Relaxed structures: Pm-3m RuAl(100) on F-43m ZnSe(110)

15 cells of RuAl(100) on 6 of ZnSe(110), with [012] along [1-1-2]; the film is strained by +3.8% and −2.1% in the plane and −0.4% along its normal. The learned potential PET-MAD placed the film on the substrate, for up to three pairs of terminations. DFT then relaxed up to 6 Å on each side of the interface, with the rest of the substrate held and the rest of the film rigid, and the same atoms of each slab alone.

The interface (60 Al, 60 Ru, 60 Se and 60 Zn atoms), relaxed in r2SCAN+rVV10:
240
Lattice="3.9914 5.6447 0 -15.9657 11.2894 0 0 0 43.2" pbc="T T F"
Se -3.995 4.356 6.645
Se -0.003 4.356 6.645
Se -11.977 10.001 6.645
Se -7.986 10.001 6.645
Se -3.995 10.001 6.645
Se -11.977 15.646 6.645
Zn -2 3.236 7.278
Zn 1.991 3.236 7.278
Zn -9.983 8.88 7.278
Zn -5.992 8.88 7.278
Zn -2 8.88 7.278
Zn -9.983 14.525 7.278
Zn -3.991 5.633 8.714
Zn 0.001 5.633 8.714
Zn -11.973 11.277 8.714
Zn -7.982 11.277 8.714
Zn -3.991 11.277 8.714
Zn -11.973 16.922 8.714
Se -5.988 7.052 8.815
Se -1.996 7.052 8.815
Se 1.995 7.052 8.815
Se -13.971 12.697 8.815
Se -9.979 12.697 8.815
Se -5.988 12.697 8.815
Zn -1.994 2.833 10.814
Zn 1.997 2.833 10.814
Se -3.991 4.252 10.77
Se 0 4.252 10.77
Zn -9.977 8.478 10.814
Zn -5.986 8.478 10.814
Zn -1.994 8.478 10.814
Se -11.974 9.897 10.77
Se -7.982 9.897 10.77
Se -3.991 9.897 10.77
Zn -9.977 14.122 10.814
Se -11.974 15.541 10.77
Zn 0 0 12.783
Se -1.996 1.411 12.783
Zn -7.983 5.645 12.783
Zn -3.991 5.645 12.783
Zn 0 5.645 12.783
Se -9.979 7.056 12.783
Se -5.987 7.056 12.783
Se -1.996 7.056 12.783
Zn -11.974 11.289 12.783
Zn -7.983 11.289 12.783
Se -13.97 12.701 12.783
Se -9.979 12.701 12.783
Zn -1.996 2.822 14.779
Zn 1.996 2.822 14.779
Se -3.991 4.234 14.779
Se 0 4.233 14.779
Zn -9.979 8.467 14.779
Zn -5.987 8.467 14.779
Zn -1.996 8.467 14.779
Se -11.974 9.878 14.779
Se -7.983 9.878 14.779
Se -3.991 9.878 14.779
Zn -9.979 14.112 14.779
Se -11.974 15.523 14.779
Zn 0 0 16.775
Se -1.996 1.411 16.775
Zn -7.983 5.645 16.775
Zn -3.991 5.645 16.775
Zn 0 5.645 16.775
Se -9.979 7.056 16.775
Se -5.987 7.056 16.775
Se -1.996 7.056 16.775
Zn -11.974 11.289 16.775
Zn -7.983 11.289 16.775
Se -13.97 12.701 16.775
Se -9.979 12.701 16.775
Zn -1.996 2.822 18.77
Zn 1.996 2.822 18.77
Se -3.991 4.234 18.77
Se 0 4.233 18.77
Zn -9.979 8.467 18.77
Zn -5.987 8.467 18.77
Zn -1.996 8.467 18.77
Se -11.974 9.878 18.77
Se -7.983 9.878 18.77
Se -3.991 9.878 18.77
Zn -9.979 14.112 18.77
Se -11.974 15.523 18.77
Zn -0.068 0.184 20.653
Zn 0.163 5.79 20.676
Se -5.991 6.933 20.728
Se -2 6.979 20.728
Zn -7.942 11.347 20.668
Zn -4.044 11.285 20.734
Zn -12.01 11.366 20.697
Se -9.941 12.678 20.718
Se -9.976 7.099 20.751
Se -13.959 12.8 20.811
Se -1.952 1.619 20.882
Zn -3.965 5.505 20.882
Zn 2.104 3.173 22.573
Zn -6.159 8.413 22.587
Zn -10.046 8.634 22.641
Se -4.08 9.705 22.573
Se -8.017 9.953 22.634
Zn -9.768 14.179 22.556
Se -11.708 15.605 22.624
Zn -1.97 8.414 22.653
Se -11.931 10.114 22.769
Se 0.176 4.614 22.868
Se -3.986 4.158 22.957
Zn -1.59 4.073 24.578
Se -9.938 7.155 24.559
Zn -4.707 10.602 24.695
Se -2.624 7.204 24.829
Zn -5.153 4.976 24.922
Se -0.408 1.304 25.028
Zn 0.85 5.718 25.006
Zn -8.111 10.384 25.016
Zn -12.234 11.245 25.005
Se -9.516 13.059 25.032
Zn -10.848 15.756 24.959
Se -6.606 7.667 25.052
Se -13.54 14.153 25.084
Ru -2.235 2.073 26.445
Ru 0.377 3.391 26.401
Ru 3.014 4.923 26.411
Ru -1.233 6.007 26.433
Ru -4.583 7.139 26.368
Ru -8.715 8.241 26.384
Ru -14.269 12.161 26.371
Ru -7.49 12.472 26.41
Ru -11.577 13.527 26.351
Ru -7.133 5.673 26.506
Ru -2.35 8.896 26.516
Ru -12.914 9.344 26.502
Ru -6.164 9.631 26.521
Ru -10.13 11.055 26.473
Ru -3.294 4.352 26.566
Al -10.803 8.887 27.845
Al -5.418 11.839 27.844
Al 1.045 5.525 27.858
Al -0.333 8.064 27.939
Al -8.142 10.397 27.902
Al -12.179 11.523 27.902
Al -10.901 15.62 27.894
Al -0.209 1.367 27.994
Al -5.306 5.178 28.022
Al -4.234 9.219 28.032
Al -9.518 12.986 28.03
Al -13.554 14.124 27.996
Al -1.434 3.993 28.111
Al -6.8 7.731 28.059
Al -2.853 6.633 28.168
Ru -2.227 1.896 29.399
Ru 3.103 4.923 29.386
Ru -7.471 5.669 29.41
Ru -8.851 8.308 29.386
Ru -12.834 9.44 29.392
Ru -6.181 9.855 29.443
Ru -10.167 10.922 29.4
Ru -14.164 12.036 29.409
Ru -7.459 12.459 29.391
Ru -11.514 13.574 29.418
Ru 0.497 3.412 29.465
Ru -3.485 4.501 29.472
Ru -0.833 6.061 29.465
Ru -4.839 7.2 29.491
Ru -2.185 8.73 29.457
Al -0.197 1.331 30.889
Al -1.508 3.96 30.937
Al -5.501 5.118 30.93
Al 1.164 5.491 30.917
Al -2.837 6.618 30.938
Al -6.867 7.754 30.908
Al -0.187 8.123 30.932
Al -10.835 8.877 30.893
Al -4.181 9.277 30.926
Al -8.182 10.385 30.895
Al -12.157 11.5 30.894
Al -5.484 11.9 30.897
Al -9.487 13.009 30.882
Al -13.483 14.133 30.912
Al -10.842 15.641 30.889
Ru -2.18 1.912 32.377
Ru 0.481 3.418 32.377
Ru -3.511 4.546 32.377
Ru 3.142 4.923 32.377
Ru -7.502 5.676 32.377
Ru -0.85 6.052 32.377
Ru -4.841 7.181 32.377
Ru -8.832 8.31 32.377
Ru -2.18 8.686 32.377
Ru -12.824 9.439 32.377
Ru -6.171 9.815 32.377
Ru -10.163 10.944 32.377
Ru -14.154 12.073 32.377
Ru -7.502 12.449 32.377
Ru -11.493 13.578 32.377
Al -0.185 1.349 33.817
Al -1.515 3.983 33.817
Al -5.507 5.112 33.817
Al 1.146 5.488 33.817
Al -2.846 6.617 33.817
Al -6.837 7.746 33.817
Al -0.185 8.122 33.817
Al -10.829 8.875 33.817
Al -4.176 9.251 33.817
Al -8.168 10.38 33.817
Al -12.159 11.509 33.817
Al -5.507 11.885 33.817
Al -9.498 13.014 33.817
Al -13.49 14.143 33.817
Al -10.829 15.649 33.817
Ru -2.182 1.911 35.376
Ru 0.478 3.416 35.376
Ru -3.513 4.545 35.376
Ru 3.139 4.921 35.376
Ru -7.504 5.674 35.376
Ru -0.852 6.05 35.376
Ru -4.843 7.179 35.376
Ru -8.835 8.308 35.376
Ru -2.182 8.684 35.376
Ru -12.826 9.437 35.376
Ru -6.174 9.813 35.376
Ru -10.165 10.942 35.376
Ru -14.157 12.071 35.376
Ru -7.504 12.448 35.376
Ru -11.496 13.577 35.376
Al -0.187 1.35 36.626
Al -1.517 3.984 36.626
Al -5.509 5.113 36.626
Al 1.144 5.489 36.626
Al -2.848 6.618 36.626
Al -6.839 7.747 36.626
Al -0.187 8.123 36.626
Al -10.831 8.876 36.626
Al -4.178 9.252 36.626
Al -8.17 10.381 36.626
Al -12.161 11.51 36.626
Al -5.509 11.886 36.626
Al -9.5 13.015 36.626
Al -13.492 14.144 36.626
Al -10.831 15.65 36.626

The strained slab of Pm-3m RuAl(100) alone (60 Al and 60 Ru atoms), relaxed in r2SCAN+rVV10:
120
Lattice="3.9914 5.6447 0 -15.9657 11.2894 0 0 0 24" pbc="T T F"
Ru -2.46 2.117 7.002
Ru 0.751 3.434 7.027
Ru -3.744 4.391 7.04
Ru 3.066 4.644 6.977
Ru -7.715 5.814 7.024
Ru -0.609 6.352 6.986
Ru -4.663 6.976 6.985
Ru -8.973 8.227 7.046
Ru -1.98 8.68 7.019
Ru -12.496 9.353 7.008
Ru -6.087 10.234 6.979
Ru -10.281 10.678 6.989
Ru -14.054 12.448 6.988
Ru -11.759 13.66 7.004
Ru -7.321 12.649 7.05
Al -0.26 1.351 8.32
Al -1.432 4.107 8.315
Al -6.74 7.862 8.284
Al -4.138 9.242 8.348
Al -9.565 12.973 8.298
Al -10.722 15.728 8.303
Al -2.75 6.643 8.432
Al -8.168 10.421 8.395
Al -5.623 5.163 8.457
Al 1.197 5.548 8.499
Al -12.143 11.537 8.477
Al -5.503 11.963 8.628
Al -0.225 8.149 8.656
Al -10.759 8.902 8.653
Al -13.467 14.197 8.671
Ru -3.494 4.601 9.841
Ru -4.811 7.211 9.82
Ru -6.154 9.853 9.839
Ru -14.175 12.106 9.846
Ru -2.134 1.993 9.86
Ru 0.455 3.458 9.877
Ru 3.211 4.979 9.863
Ru -7.495 5.734 9.899
Ru -0.825 6.07 9.909
Ru -8.737 8.357 9.905
Ru -2.213 8.739 9.921
Ru -12.831 9.453 9.851
Ru -10.135 10.994 9.89
Ru -7.549 12.488 9.889
Ru -11.432 13.624 9.873
Al -0.17 1.389 11.374
Al -1.516 4.024 11.38
Al -5.474 5.174 11.369
Al 1.191 5.537 11.362
Al -2.844 6.651 11.37
Al -6.776 7.793 11.373
Al -0.16 8.177 11.384
Al -10.81 8.916 11.383
Al -4.191 9.284 11.371
Al -8.137 10.422 11.377
Al -12.16 11.545 11.354
Al -5.508 11.921 11.386
Al -9.489 13.062 11.395
Al -13.471 14.184 11.378
Al -10.799 15.697 11.374
Ru -2.163 1.957 12.822
Ru 0.498 3.462 12.822
Ru -3.493 4.591 12.822
Ru 3.159 4.967 12.822
Ru -7.484 5.72 12.822
Ru -0.832 6.096 12.822
Ru -4.823 7.225 12.822
Ru -8.815 8.354 12.822
Ru -2.163 8.73 12.822
Ru -12.806 9.483 12.822
Ru -6.154 9.859 12.822
Ru -10.145 10.988 12.822
Ru -14.137 12.117 12.822
Ru -7.484 12.493 12.822
Ru -11.476 13.622 12.822
Al -0.167 1.393 14.263
Al -1.498 4.027 14.263
Al -5.489 5.156 14.263
Al 1.163 5.532 14.263
Al -2.828 6.661 14.263
Al -6.82 7.79 14.263
Al -0.167 8.167 14.263
Al -10.811 8.919 14.263
Al -4.159 9.296 14.263
Al -8.15 10.425 14.263
Al -12.142 11.553 14.263
Al -5.489 11.93 14.263
Al -9.481 13.059 14.263
Al -13.472 14.188 14.263
Al -10.811 15.693 14.263
Ru -2.165 1.955 15.821
Ru 0.496 3.46 15.821
Ru -3.495 4.59 15.821
Ru 3.157 4.966 15.821
Ru -7.487 5.718 15.821
Ru -0.834 6.095 15.821
Ru -4.826 7.224 15.821
Ru -8.817 8.353 15.821
Ru -2.165 8.729 15.821
Ru -12.809 9.482 15.821
Ru -6.156 9.858 15.821
Ru -10.148 10.987 15.821
Ru -14.139 12.116 15.821
Ru -7.487 12.492 15.821
Ru -11.478 13.621 15.821
Al -0.169 1.394 17.071
Al -1.5 4.028 17.071
Al -5.491 5.157 17.071
Al 1.161 5.534 17.071
Al -2.83 6.662 17.071
Al -6.822 7.792 17.071
Al -0.169 8.168 17.071
Al -10.813 8.92 17.071
Al -4.161 9.297 17.071
Al -8.152 10.426 17.071
Al -12.143 11.555 17.071
Al -5.491 11.931 17.071
Al -9.482 13.06 17.071
Al -13.474 14.189 17.071
Al -10.813 15.694 17.071
